Relaxed structures from a DFT study of B2H6 adsorbed on Mo(110), with half a layer of O in threefold hollows (2×1)

They can include metastable forms and reference structures, such as a clean host or a free molecule. Learned potentials proposed many of the starting structures, and made any amorphous part.

A slab (B2H6Mo64O8), relaxed in r2SCAN+rVV10 with the first 32 atoms held:
80
Lattice="10.8912 0 0 -3.6304 10.2683 0 0 0 29" pbc="T T F"
Mo 0.908 1.284 5
Mo 3.63 1.284 5
Mo 6.353 1.284 5
Mo 9.076 1.284 5
Mo 0 3.851 5
Mo 2.723 3.851 5
Mo 5.446 3.851 5
Mo 8.168 3.851 5
Mo -0.908 6.418 5
Mo 1.815 6.418 5
Mo 4.538 6.418 5
Mo 7.261 6.418 5
Mo -1.815 8.985 5
Mo 0.908 8.985 5
Mo 3.63 8.985 5
Mo 6.353 8.985 5
Mo 0 0 7.223
Mo 2.723 0 7.223
Mo 5.446 0 7.223
Mo 8.168 0 7.223
Mo -0.908 2.567 7.223
Mo 1.815 2.567 7.223
Mo 4.538 2.567 7.223
Mo 7.261 2.567 7.223
Mo -1.815 5.134 7.223
Mo 0.908 5.134 7.223
Mo 3.63 5.134 7.223
Mo 6.353 5.134 7.223
Mo -2.723 7.701 7.223
Mo 0 7.701 7.223
Mo 2.723 7.701 7.223
Mo 5.446 7.701 7.223
Mo 3.617 1.301 9.436
Mo 9.056 1.296 9.429
Mo 2.71 3.862 9.435
Mo 8.15 3.866 9.426
Mo 1.795 6.433 9.427
Mo 7.243 6.439 9.426
Mo 0.89 8.997 9.429
Mo 6.333 9.001 9.432
Mo 0.902 1.291 9.483
Mo 6.339 1.297 9.492
Mo -0.005 3.858 9.481
Mo 5.443 3.86 9.486
Mo -0.914 6.425 9.483
Mo 4.532 6.428 9.482
Mo -1.818 8.993 9.483
Mo 3.622 8.994 9.488
Mo 5.332 0.07 11.633
Mo 10.772 0.076 11.633
Mo 9.862 2.647 11.629
Mo 3.521 5.221 11.616
Mo 8.969 5.214 11.625
Mo 2.612 7.778 11.636
Mo 8.056 7.777 11.631
Mo 1.808 2.534 11.677
Mo 7.279 2.536 11.689
Mo 4.409 2.625 11.689
Mo 0.926 5.102 11.698
Mo 6.371 5.103 11.688
Mo 0.018 7.667 11.696
Mo 5.461 7.67 11.701
Mo -0.9 10.23 11.683
Mo 4.553 10.236 11.7
O 1.31 0.908 12.809
O 6.757 0.913 12.822
O 0.395 3.475 12.81
O 5.904 3.503 12.829
O -0.513 6.045 12.811
O 4.934 6.041 12.808
O -1.418 8.61 12.809
O 4.021 8.611 12.818
H 3.597 2.466 13.657
H 0.809 10.177 14.538
H 5.297 1.776 14.656
B 4.158 2.403 14.745
B 4.623 0.823 15.281
H 3.496 1.498 15.427
H 4.268 3.403 15.368
H 5.116 0.678 16.351

A slab (B2H6Mo64O8), relaxed in r2SCAN+rVV10 with the first 32 atoms held:
80
Lattice="10.8912 0 0 -3.6304 10.2683 0 0 0 29" pbc="T T F"
Mo 0.908 1.284 5
Mo 3.63 1.284 5
Mo 6.353 1.284 5
Mo 9.076 1.284 5
Mo 0 3.851 5
Mo 2.723 3.851 5
Mo 5.446 3.851 5
Mo 8.168 3.851 5
Mo -0.908 6.418 5
Mo 1.815 6.418 5
Mo 4.538 6.418 5
Mo 7.261 6.418 5
Mo -1.815 8.985 5
Mo 0.908 8.985 5
Mo 3.63 8.985 5
Mo 6.353 8.985 5
Mo 0 0 7.223
Mo 2.723 0 7.223
Mo 5.446 0 7.223
Mo 8.168 0 7.223
Mo -0.908 2.567 7.223
Mo 1.815 2.567 7.223
Mo 4.538 2.567 7.223
Mo 7.261 2.567 7.223
Mo -1.815 5.134 7.223
Mo 0.908 5.134 7.223
Mo 3.63 5.134 7.223
Mo 6.353 5.134 7.223
Mo -2.723 7.701 7.223
Mo 0 7.701 7.223
Mo 2.723 7.701 7.223
Mo 5.446 7.701 7.223
Mo 3.611 1.3 9.431
Mo 9.057 1.296 9.429
Mo 2.703 3.863 9.429
Mo 8.155 3.867 9.437
Mo 1.797 6.432 9.427
Mo 7.25 6.428 9.436
Mo 0.889 9.005 9.425
Mo 6.332 9.001 9.426
Mo 0.899 1.292 9.487
Mo 6.35 1.292 9.483
Mo -0.013 3.865 9.491
Mo 5.44 3.857 9.483
Mo -0.912 6.426 9.488
Mo 4.534 6.425 9.481
Mo -1.822 8.995 9.482
Mo 3.624 8.992 9.483
Mo 5.334 0.077 11.63
Mo 10.78 0.079 11.634
Mo 4.421 2.642 11.632
Mo 9.872 2.643 11.632
Mo 3.507 5.213 11.629
Mo 2.616 7.782 11.625
Mo 8.056 7.791 11.612
Mo 1.829 2.534 11.701
Mo 7.272 2.529 11.689
Mo 0.927 5.102 11.692
Mo 6.347 5.101 11.673
Mo 8.952 5.185 11.698
Mo 0.019 7.671 11.685
Mo 5.461 7.67 11.694
Mo -0.891 10.236 11.701
Mo 4.557 10.235 11.698
O 1.298 0.908 12.817
O 6.746 0.907 12.81
O 0.398 3.477 12.818
O 5.847 3.476 12.809
O 4.937 6.041 12.807
O -0.444 6.071 12.833
O -1.413 8.606 12.813
O 4.026 8.611 12.812
H 8.136 5 13.646
H 7.12 7.437 14.578
B 8.556 5.383 14.732
H -1.89 6.606 14.665
H -1.576 4.689 15.319
B 7.875 6.868 15.304
H 7.482 5.615 15.456
H 8.167 7.293 16.373

A slab (B2H6Mo64O8), relaxed in r2SCAN+rVV10 with the first 32 atoms held:
80
Lattice="10.8912 0 0 -3.6304 10.2683 0 0 0 29" pbc="T T F"
Mo 0.908 1.284 5
Mo 3.63 1.284 5
Mo 6.353 1.284 5
Mo 9.076 1.284 5
Mo 0 3.851 5
Mo 2.723 3.851 5
Mo 5.446 3.851 5
Mo 8.168 3.851 5
Mo -0.908 6.418 5
Mo 1.815 6.418 5
Mo 4.538 6.418 5
Mo 7.261 6.418 5
Mo -1.815 8.985 5
Mo 0.908 8.985 5
Mo 3.63 8.985 5
Mo 6.353 8.985 5
Mo 0 0 7.223
Mo 2.723 0 7.223
Mo 5.446 0 7.223
Mo 8.168 0 7.223
Mo -0.908 2.567 7.223
Mo 1.815 2.567 7.223
Mo 4.538 2.567 7.223
Mo 7.261 2.567 7.223
Mo -1.815 5.134 7.223
Mo 0.908 5.134 7.223
Mo 3.63 5.134 7.223
Mo 6.353 5.134 7.223
Mo -2.723 7.701 7.223
Mo 0 7.701 7.223
Mo 2.723 7.701 7.223
Mo 5.446 7.701 7.223
Mo 3.612 1.305 9.426
Mo 9.056 1.299 9.427
Mo 2.703 3.866 9.432
Mo 8.15 3.862 9.429
Mo 1.795 6.43 9.429
Mo 7.247 6.435 9.436
Mo 0.889 9 9.426
Mo 6.341 8.996 9.435
Mo 0.902 1.294 9.482
Mo 6.347 1.291 9.483
Mo -0.008 3.859 9.488
Mo 5.443 3.859 9.483
Mo -0.922 6.432 9.492
Mo 4.533 6.425 9.483
Mo -1.818 8.994 9.485
Mo 3.625 8.992 9.481
Mo 5.339 0.08 11.625
Mo 10.782 0.087 11.615
Mo 4.425 2.644 11.631
Mo 9.873 2.644 11.636
Mo 3.511 5.21 11.633
Mo 8.962 5.205 11.632
Mo 2.6 7.781 11.629
Mo 1.831 2.537 11.701
Mo 7.279 2.533 11.696
Mo 0.923 5.102 11.7
Mo 6.361 5.096 11.684
Mo 0.018 7.67 11.689
Mo 5.438 7.668 11.676
Mo 8.039 7.758 11.689
Mo -0.889 10.237 11.688
Mo 4.556 10.237 11.697
O 1.304 0.907 12.808
O 6.748 0.911 12.812
O 0.39 3.477 12.818
O 5.842 3.475 12.809
O -0.504 6.047 12.823
O 4.941 6.042 12.81
O -1.358 8.637 12.829
O 4.026 8.61 12.81
H 7.214 7.611 13.634
H 8.044 5.071 14.562
H -1.986 6.938 14.661
B 7.767 7.568 14.728
B 8.222 5.995 15.294
H -3.02 8.578 15.335
H 7.095 6.676 15.419
H 8.701 5.867 16.372

A slab (B2H6Mo64O8), relaxed in r2SCAN+rVV10 with the first 32 atoms held:
80
Lattice="10.8912 0 0 -3.6304 10.2683 0 0 0 29" pbc="T T F"
Mo 0.908 1.284 5
Mo 3.63 1.284 5
Mo 6.353 1.284 5
Mo 9.076 1.284 5
Mo 0 3.851 5
Mo 2.723 3.851 5
Mo 5.446 3.851 5
Mo 8.168 3.851 5
Mo -0.908 6.418 5
Mo 1.815 6.418 5
Mo 4.538 6.418 5
Mo 7.261 6.418 5
Mo -1.815 8.985 5
Mo 0.908 8.985 5
Mo 3.63 8.985 5
Mo 6.353 8.985 5
Mo 0 0 7.223
Mo 2.723 0 7.223
Mo 5.446 0 7.223
Mo 8.168 0 7.223
Mo -0.908 2.567 7.223
Mo 1.815 2.567 7.223
Mo 4.538 2.567 7.223
Mo 7.261 2.567 7.223
Mo -1.815 5.134 7.223
Mo 0.908 5.134 7.223
Mo 3.63 5.134 7.223
Mo 6.353 5.134 7.223
Mo -2.723 7.701 7.223
Mo 0 7.701 7.223
Mo 2.723 7.701 7.223
Mo 5.446 7.701 7.223
Mo 3.626 1.296 9.45
Mo 9.055 1.292 9.415
Mo 2.723 3.864 9.447
Mo 8.151 3.864 9.416
Mo 1.804 6.431 9.44
Mo 7.242 6.441 9.417
Mo 0.887 9.001 9.43
Mo 6.338 9.014 9.425
Mo 0.902 1.291 9.477
Mo 6.335 1.295 9.499
Mo -0.014 3.858 9.465
Mo 5.433 3.871 9.493
Mo -0.918 6.428 9.475
Mo 4.545 6.444 9.474
Mo -1.821 8.994 9.481
Mo 3.621 8.995 9.484
Mo 10.772 0.082 11.628
Mo 1.748 2.526 11.641
Mo 9.856 2.651 11.613
Mo 8.961 5.226 11.613
Mo 2.592 7.787 11.639
Mo 8.052 7.774 11.626
Mo 5.34 0.074 11.654
Mo 7.287 2.527 11.679
Mo 0.872 5.106 11.682
Mo 6.363 5.099 11.67
Mo 3.509 5.16 11.71
Mo -0.005 7.684 11.692
Mo 5.446 7.65 11.676
Mo -0.899 10.248 11.697
Mo 4.549 10.221 11.695
Mo 4.414 2.631 11.764
O 1.299 0.904 12.813
O 6.755 0.897 12.818
O 0.363 3.461 12.819
O -0.537 6.06 12.811
H 2.304 6.092 12.78
O 5.033 6.057 12.84
O -1.444 8.618 12.805
O 4.036 8.605 12.812
O 6.023 3.499 12.855
H 3.874 2.467 13.63
B 3.424 3.648 13.554
H 2.296 3.615 14.236
H 4.132 4.345 14.43
B 3.063 4.151 15.179
H 2.608 5.229 15.384
H 3.269 3.356 16.038

A slab (B2H6Mo64O8), relaxed in r2SCAN+rVV10 with the first 32 atoms held:
80
Lattice="10.8912 0 0 -3.6304 10.2683 0 0 0 29" pbc="T T F"
Mo 0.908 1.284 5
Mo 3.63 1.284 5
Mo 6.353 1.284 5
Mo 9.076 1.284 5
Mo 0 3.851 5
Mo 2.723 3.851 5
Mo 5.446 3.851 5
Mo 8.168 3.851 5
Mo -0.908 6.418 5
Mo 1.815 6.418 5
Mo 4.538 6.418 5
Mo 7.261 6.418 5
Mo -1.815 8.985 5
Mo 0.908 8.985 5
Mo 3.63 8.985 5
Mo 6.353 8.985 5
Mo 0 0 7.223
Mo 2.723 0 7.223
Mo 5.446 0 7.223
Mo 8.168 0 7.223
Mo -0.908 2.567 7.223
Mo 1.815 2.567 7.223
Mo 4.538 2.567 7.223
Mo 7.261 2.567 7.223
Mo -1.815 5.134 7.223
Mo 0.908 5.134 7.223
Mo 3.63 5.134 7.223
Mo 6.353 5.134 7.223
Mo -2.723 7.701 7.223
Mo 0 7.701 7.223
Mo 2.723 7.701 7.223
Mo 5.446 7.701 7.223
Mo 3.61 1.3 9.43
Mo 9.061 1.312 9.426
Mo 2.718 3.863 9.449
Mo 8.147 3.859 9.415
Mo 1.816 6.431 9.447
Mo 7.244 6.43 9.416
Mo 0.896 8.998 9.44
Mo 6.334 9.009 9.418
Mo 0.902 1.293 9.481
Mo 6.344 1.293 9.485
Mo -0.005 3.858 9.476
Mo 5.427 3.862 9.499
Mo -0.922 6.425 9.465
Mo 4.525 6.438 9.492
Mo -1.825 8.995 9.474
Mo 3.638 9.011 9.474
Mo 5.315 0.087 11.639
Mo 10.775 0.073 11.627
Mo 9.864 2.65 11.628
Mo 0.839 5.092 11.64
Mo 8.949 5.218 11.614
Mo 8.053 7.793 11.613
Mo 1.824 2.546 11.697
Mo 7.273 2.52 11.695
Mo 4.432 2.642 11.655
Mo 6.379 5.094 11.679
Mo -0.034 7.673 11.682
Mo 2.6 7.728 11.71
Mo 5.456 7.666 11.67
Mo 4.538 10.217 11.677
Mo -0.913 10.251 11.691
Mo 3.505 5.196 11.763
O 1.279 0.916 12.806
O 6.759 0.904 12.813
O 0.392 3.47 12.813
O 5.849 3.464 12.819
O -0.545 6.028 12.819
O -1.445 8.627 12.811
O 4.123 8.623 12.84
H 1.395 8.659 12.777
O 5.114 6.066 12.855
H 2.972 5.029 13.629
B 2.509 6.205 13.55
H 1.381 6.155 14.231
H 3.211 6.899 14.434
B 2.138 6.703 15.175
H 1.672 7.776 15.382
H 2.347 5.908 16.034

A slab (B2H6Mo64O8), relaxed in rev-vdW-DF2 with the first 32 atoms held:
80
Lattice="10.9054 0 0 -3.6351 10.2817 0 0 0 29.0377" pbc="T T F"
Mo 0.909 1.286 5.007
Mo 3.635 1.286 5.007
Mo 6.361 1.286 5.007
Mo 9.088 1.286 5.007
Mo 0 3.856 5.007
Mo 2.727 3.856 5.007
Mo 5.453 3.856 5.007
Mo 8.179 3.856 5.007
Mo -0.909 6.426 5.007
Mo 1.817 6.426 5.007
Mo 4.544 6.426 5.007
Mo 7.27 6.426 5.007
Mo -1.817 8.997 5.007
Mo 0.909 8.997 5.007
Mo 3.635 8.997 5.007
Mo 6.361 8.997 5.007
Mo 0 0 7.232
Mo 2.727 0 7.232
Mo 5.453 0 7.232
Mo 8.179 0 7.232
Mo -0.909 2.57 7.232
Mo 1.817 2.57 7.232
Mo 4.544 2.57 7.232
Mo 7.27 2.57 7.232
Mo -1.817 5.141 7.232
Mo 0.909 5.141 7.232
Mo 3.635 5.141 7.232
Mo 6.361 5.141 7.232
Mo -2.727 7.711 7.232
Mo 0 7.711 7.232
Mo 2.727 7.711 7.232
Mo 5.453 7.711 7.232
Mo 3.62 1.304 9.447
Mo 9.066 1.298 9.439
Mo 2.713 3.867 9.446
Mo 8.159 3.872 9.437
Mo 1.796 6.442 9.439
Mo 7.25 6.448 9.436
Mo 0.889 9.009 9.439
Mo 6.34 9.013 9.443
Mo 0.901 1.292 9.495
Mo 6.347 1.299 9.502
Mo -0.007 3.864 9.493
Mo 5.448 3.864 9.499
Mo -0.916 6.434 9.495
Mo 4.536 6.437 9.494
Mo -1.822 9.005 9.494
Mo 3.625 9.005 9.5
Mo 5.336 0.078 11.644
Mo 10.783 0.084 11.648
Mo 9.87 2.657 11.645
Mo 3.524 5.233 11.632
Mo 8.977 5.229 11.64
Mo 8.063 7.795 11.646
Mo 1.801 2.543 11.686
Mo 7.279 2.547 11.698
Mo 4.41 2.631 11.71
Mo 0.919 5.116 11.708
Mo 6.372 5.118 11.697
Mo 0.011 7.685 11.706
Mo 5.46 7.689 11.71
Mo 2.612 7.795 11.652
Mo -0.909 10.251 11.694
Mo 4.55 10.257 11.71
O 1.314 0.913 12.835
O 6.767 0.919 12.845
O 0.398 3.484 12.834
O -0.509 6.057 12.835
O 4.944 6.054 12.832
O -1.418 8.625 12.833
O 4.029 8.627 12.842
O 5.914 3.514 12.852
H 3.623 2.432 13.678
H 5.307 1.773 14.737
H 0.807 10.177 14.675
B 4.164 2.408 14.784
B 4.613 0.842 15.39
H 4.264 3.437 15.377
H 3.48 1.528 15.488
H 5.083 0.738 16.482

A slab (B2H6Mo64O8), relaxed in vdW-DF2 with the first 32 atoms held:
80
Lattice="11.1831 0 0 -3.7277 10.5435 0 0 0 29.7772" pbc="T T F"
Mo 0.932 1.318 5.134
Mo 3.727 1.318 5.134
Mo 6.523 1.318 5.134
Mo 9.319 1.318 5.134
Mo 0 3.954 5.134
Mo 2.796 3.954 5.134
Mo 5.592 3.954 5.134
Mo 8.387 3.954 5.134
Mo -0.932 6.59 5.134
Mo 1.864 6.59 5.134
Mo 4.66 6.59 5.134
Mo 7.456 6.59 5.134
Mo -1.864 9.226 5.134
Mo 0.932 9.226 5.134
Mo 3.727 9.226 5.134
Mo 6.523 9.226 5.134
Mo 0 0 7.417
Mo 2.796 0 7.417
Mo 5.592 0 7.417
Mo 8.387 0 7.417
Mo -0.932 2.636 7.417
Mo 1.864 2.636 7.417
Mo 4.66 2.636 7.417
Mo 7.456 2.636 7.417
Mo -1.864 5.272 7.417
Mo 0.932 5.272 7.417
Mo 3.727 5.272 7.417
Mo 6.523 5.272 7.417
Mo -2.796 7.907 7.417
Mo 0 7.907 7.417
Mo 2.796 7.907 7.417
Mo 5.592 7.907 7.417
Mo 0.929 1.326 9.74
Mo 3.708 1.335 9.682
Mo 6.519 1.325 9.742
Mo 9.299 1.334 9.683
Mo -0.003 3.962 9.739
Mo 2.774 3.971 9.681
Mo 5.588 3.962 9.741
Mo 8.366 3.971 9.682
Mo -0.934 6.597 9.74
Mo 1.843 6.606 9.682
Mo 4.656 6.598 9.741
Mo 7.434 6.607 9.683
Mo -1.866 9.233 9.74
Mo 0.912 9.241 9.682
Mo 3.724 9.234 9.741
Mo 6.502 9.242 9.684
Mo 5.459 0.08 11.945
Mo 11.049 0.085 11.946
Mo 4.525 2.726 11.942
Mo 10.119 2.722 11.945
Mo 3.598 5.358 11.944
Mo 9.188 5.357 11.945
Mo 2.665 7.994 11.946
Mo 8.255 7.992 11.946
Mo 1.892 2.598 12.009
Mo 7.488 2.599 12.01
Mo 0.964 5.233 12.013
Mo 6.556 5.234 12.014
Mo 0.032 7.868 12.011
Mo 5.623 7.87 12.015
Mo -0.903 10.504 12.006
Mo 4.691 10.506 12.014
O 1.343 0.927 13.13
O 6.936 0.933 13.136
O 0.408 3.563 13.132
O 6.008 3.565 13.135
O -0.524 6.2 13.132
O 5.066 6.199 13.133
O -1.454 8.836 13.13
O 4.134 8.837 13.135
H 3.7 2.531 14.966
H 0.923 10.361 15
H 5.509 1.646 15.329
B 4.438 2.212 15.84
B 5.021 0.547 15.861
H 3.976 1.123 16.417
H 5.754 0.172 16.708
H 4.77 2.982 16.672

A slab (B2H6Mo64O8), relaxed in RPBE with the first 32 atoms held:
80
Lattice="10.9969 0 0 -3.6656 10.3679 0 0 0 29.2813" pbc="T T F"
Mo 0.917 1.297 5.048
Mo 3.665 1.297 5.048
Mo 6.415 1.297 5.048
Mo 9.164 1.297 5.048
Mo 0 3.888 5.048
Mo 2.749 3.888 5.048
Mo 5.499 3.888 5.048
Mo 8.247 3.888 5.048
Mo -0.917 6.48 5.048
Mo 1.833 6.48 5.048
Mo 4.582 6.48 5.048
Mo 7.331 6.48 5.048
Mo -1.833 9.072 5.048
Mo 0.917 9.072 5.048
Mo 3.665 9.072 5.048
Mo 6.415 9.072 5.048
Mo 0 0 7.293
Mo 2.749 0 7.293
Mo 5.499 0 7.293
Mo 8.247 0 7.293
Mo -0.917 2.592 7.293
Mo 1.833 2.592 7.293
Mo 4.582 2.592 7.293
Mo 7.331 2.592 7.293
Mo -1.833 5.184 7.293
Mo 0.917 5.184 7.293
Mo 3.665 5.184 7.293
Mo 6.415 5.184 7.293
Mo -2.749 7.776 7.293
Mo 0 7.776 7.293
Mo 2.749 7.776 7.293
Mo 5.499 7.776 7.293
Mo 3.645 1.312 9.522
Mo 9.143 1.312 9.522
Mo 2.728 3.904 9.522
Mo 8.227 3.904 9.522
Mo 1.812 6.496 9.523
Mo 7.31 6.496 9.523
Mo 0.896 9.088 9.523
Mo 6.394 9.088 9.522
Mo 0.91 1.304 9.577
Mo 6.409 1.304 9.577
Mo -0.006 3.896 9.577
Mo 5.492 3.896 9.577
Mo -0.922 6.488 9.577
Mo 4.576 6.488 9.577
Mo -1.839 9.08 9.577
Mo 3.66 9.08 9.577
Mo 5.387 0.089 11.738
Mo 10.885 0.088 11.738
Mo 4.47 2.68 11.738
Mo 9.969 2.68 11.739
Mo 3.554 5.272 11.739
Mo 9.052 5.272 11.738
Mo 2.638 7.864 11.739
Mo 8.136 7.864 11.738
Mo 1.844 2.564 11.807
Mo 7.343 2.564 11.806
Mo 0.928 5.156 11.807
Mo 6.426 5.155 11.807
Mo 0.012 7.748 11.807
Mo 5.51 7.748 11.807
Mo -0.905 10.34 11.807
Mo 4.593 10.34 11.807
O 1.324 0.92 12.94
O 6.823 0.92 12.945
O 0.407 3.512 12.941
O 5.906 3.511 12.942
O -0.51 6.104 12.94
O 4.989 6.104 12.94
O -1.426 8.696 12.94
O 4.073 8.697 12.941
H 6.57 1.178 15.962
H 4.827 1.941 16.738
B 6.017 1.955 16.882
H 6.631 2.981 16.947
H 2.605 9.763 16.94
B 6.886 0.421 17.003
H 8.075 0.435 17.148
H 6.333 1.198 17.924

A slab (B2H6Mo64O8), relaxed in rev-vdW-DF2 with the first 32 atoms held:
80
Lattice="10.9054 0 0 -3.6351 10.2817 0 0 0 29.0377" pbc="T T F"
Mo 0.909 1.286 5.007
Mo 3.635 1.286 5.007
Mo 6.361 1.286 5.007
Mo 9.088 1.286 5.007
Mo 0 3.856 5.007
Mo 2.727 3.856 5.007
Mo 5.453 3.856 5.007
Mo 8.179 3.856 5.007
Mo -0.909 6.426 5.007
Mo 1.817 6.426 5.007
Mo 4.544 6.426 5.007
Mo 7.27 6.426 5.007
Mo -1.817 8.997 5.007
Mo 0.909 8.997 5.007
Mo 3.635 8.997 5.007
Mo 6.361 8.997 5.007
Mo 0 0 7.232
Mo 2.727 0 7.232
Mo 5.453 0 7.232
Mo 8.179 0 7.232
Mo -0.909 2.57 7.232
Mo 1.817 2.57 7.232
Mo 4.544 2.57 7.232
Mo 7.27 2.57 7.232
Mo -1.817 5.141 7.232
Mo 0.909 5.141 7.232
Mo 3.635 5.141 7.232
Mo 6.361 5.141 7.232
Mo -2.727 7.711 7.232
Mo 0 7.711 7.232
Mo 2.727 7.711 7.232
Mo 5.453 7.711 7.232
Mo 3.617 1.302 9.441
Mo 2.704 3.863 9.43
Mo 1.799 6.444 9.432
Mo 7.262 6.434 9.447
Mo 0.89 9.021 9.431
Mo 6.339 9.018 9.428
Mo 0.897 1.29 9.497
Mo 6.359 1.296 9.501
Mo 9.071 1.299 9.45
Mo -0.015 3.871 9.506
Mo 5.447 3.857 9.487
Mo 8.169 3.875 9.464
Mo -0.917 6.435 9.514
Mo 4.532 6.433 9.484
Mo -1.817 9.013 9.486
Mo 3.629 9.004 9.492
Mo 4.429 2.672 11.635
Mo 3.504 5.224 11.639
Mo 2.603 7.819 11.633
Mo 8.026 7.844 11.609
Mo 5.331 0.077 11.662
Mo 10.801 0.072 11.656
Mo 1.833 2.526 11.708
Mo 7.268 2.535 11.714
Mo 9.89 2.656 11.659
Mo 0.942 5.101 11.684
Mo 6.307 5.089 11.686
Mo 0.016 7.707 11.684
Mo 5.447 7.692 11.693
Mo -0.918 10.231 11.697
Mo 4.548 10.26 11.703
Mo 8.924 5.163 11.759
H 7.669 6.244 12.666
O 1.329 0.898 12.842
O 6.75 0.902 12.839
O 0.444 3.479 12.837
O 4.922 6.057 12.831
O 4.034 8.626 12.83
O 5.845 3.458 12.854
O -0.309 6.114 12.974
O -1.366 8.505 13.033
H 8.901 4.884 13.723
B -1.107 5.752 14.134
H -1.798 6.774 14.519
B -1.446 8.199 14.465
H -0.395 8.256 15.048
H -2.472 8.548 14.991
H -0.536 5.238 15.057

A slab (B2H6Mo64O8), relaxed in vdW-DF2 with the first 32 atoms held:
80
Lattice="11.1831 0 0 -3.7277 10.5435 0 0 0 29.7772" pbc="T T F"
Mo 0.932 1.318 5.134
Mo 3.727 1.318 5.134
Mo 6.523 1.318 5.134
Mo 9.319 1.318 5.134
Mo 0 3.954 5.134
Mo 2.796 3.954 5.134
Mo 5.592 3.954 5.134
Mo 8.387 3.954 5.134
Mo -0.932 6.59 5.134
Mo 1.864 6.59 5.134
Mo 4.66 6.59 5.134
Mo 7.456 6.59 5.134
Mo -1.864 9.226 5.134
Mo 0.932 9.226 5.134
Mo 3.727 9.226 5.134
Mo 6.523 9.226 5.134
Mo 0 0 7.417
Mo 2.796 0 7.417
Mo 5.592 0 7.417
Mo 8.387 0 7.417
Mo -0.932 2.636 7.417
Mo 1.864 2.636 7.417
Mo 4.66 2.636 7.417
Mo 7.456 2.636 7.417
Mo -1.864 5.272 7.417
Mo 0.932 5.272 7.417
Mo 3.727 5.272 7.417
Mo 6.523 5.272 7.417
Mo -2.796 7.907 7.417
Mo 0 7.907 7.417
Mo 2.796 7.907 7.417
Mo 5.592 7.907 7.417
Mo 0.92 1.324 9.732
Mo 3.715 1.335 9.675
Mo 6.526 1.329 9.744
Mo 9.305 1.332 9.692
Mo -0.016 3.975 9.747
Mo 2.773 3.964 9.667
Mo 5.591 3.958 9.732
Mo 8.378 3.976 9.704
Mo 1.842 6.613 9.679
Mo 4.649 6.597 9.724
Mo 7.451 6.598 9.696
Mo -1.861 9.238 9.74
Mo 3.726 9.232 9.733
Mo 6.502 9.246 9.667
Mo 0.911 9.25 9.67
Mo -0.936 6.604 9.77
Mo 4.531 2.748 11.931
Mo 10.129 2.718 11.947
Mo 3.58 5.351 11.931
Mo 2.639 8.024 11.936
Mo 8.197 8.039 11.929
Mo 5.454 0.069 11.959
Mo 11.072 0.055 11.951
Mo 1.903 2.583 11.994
Mo 7.468 2.578 12.012
Mo 0.974 5.23 11.989
Mo 6.493 5.202 11.997
Mo 0.03 7.884 12.022
Mo 5.6 7.876 11.99
Mo -0.913 10.501 11.967
Mo 4.684 10.507 12.001
Mo 9.133 5.262 12.077
H 7.917 6.392 13.006
O 1.371 0.912 13.126
O 6.92 0.907 13.135
O 0.47 3.541 13.112
O 5.043 6.196 13.122
O 4.136 8.827 13.125
O 5.989 3.528 13.155
O -0.346 6.23 13.297
O -1.393 8.768 13.416
H 9.25 4.828 13.987
B -1.077 5.697 14.519
B -1.394 8.884 14.807
H -1.713 6.561 15.062
H -0.384 5.006 15.199
H -0.346 8.898 15.365
H -2.434 9.041 15.355

A slab (B2H6Mo64O8), relaxed in RPBE with the first 32 atoms held:
80
Lattice="10.9969 0 0 -3.6656 10.3679 0 0 0 29.2813" pbc="T T F"
Mo 0.917 1.297 5.048
Mo 3.665 1.297 5.048
Mo 6.415 1.297 5.048
Mo 9.164 1.297 5.048
Mo 0 3.888 5.048
Mo 2.749 3.888 5.048
Mo 5.499 3.888 5.048
Mo 8.247 3.888 5.048
Mo -0.917 6.48 5.048
Mo 1.833 6.48 5.048
Mo 4.582 6.48 5.048
Mo 7.331 6.48 5.048
Mo -1.833 9.072 5.048
Mo 0.917 9.072 5.048
Mo 3.665 9.072 5.048
Mo 6.415 9.072 5.048
Mo 0 0 7.293
Mo 2.749 0 7.293
Mo 5.499 0 7.293
Mo 8.247 0 7.293
Mo -0.917 2.592 7.293
Mo 1.833 2.592 7.293
Mo 4.582 2.592 7.293
Mo 7.331 2.592 7.293
Mo -1.833 5.184 7.293
Mo 0.917 5.184 7.293
Mo 3.665 5.184 7.293
Mo 6.415 5.184 7.293
Mo -2.749 7.776 7.293
Mo 0 7.776 7.293
Mo 2.749 7.776 7.293
Mo 5.499 7.776 7.293
Mo 3.648 1.313 9.521
Mo 9.148 1.311 9.532
Mo 2.726 3.896 9.507
Mo 8.238 3.908 9.546
Mo 1.812 6.5 9.514
Mo 7.323 6.489 9.529
Mo 0.896 9.096 9.513
Mo 6.393 9.093 9.509
Mo 0.906 1.3 9.575
Mo 6.413 1.306 9.582
Mo -0.015 3.904 9.587
Mo 5.494 3.891 9.567
Mo -0.923 6.49 9.6
Mo 4.571 6.488 9.563
Mo -1.832 9.087 9.572
Mo 3.66 9.08 9.571
Mo 10.897 0.069 11.744
Mo 4.469 2.702 11.724
Mo 3.536 5.266 11.729
Mo 2.627 7.89 11.723
Mo 8.097 7.903 11.709
Mo 5.38 0.076 11.754
Mo 1.849 2.544 11.799
Mo 7.329 2.548 11.813
Mo 9.974 2.68 11.751
Mo 0.954 5.138 11.782
Mo 6.361 5.125 11.785
Mo 0.019 7.771 11.794
Mo 5.494 7.751 11.788
Mo -0.924 10.316 11.791
Mo 4.589 10.34 11.8
Mo 8.994 5.208 11.858
H 7.735 6.285 12.755
O 1.346 0.902 12.941
O 6.811 0.9 12.945
O 0.458 3.498 12.938
O 4.965 6.097 12.935
O 4.076 8.69 12.935
O 5.899 3.475 12.961
O -0.275 6.163 13.107
O -1.371 8.571 13.168
H 8.986 4.946 13.835
B -1.102 5.797 14.257
B -1.454 8.252 14.607
H -1.787 6.825 14.658
H -2.484 8.588 15.138
H -0.553 5.273 15.19
H -0.41 8.325 15.205
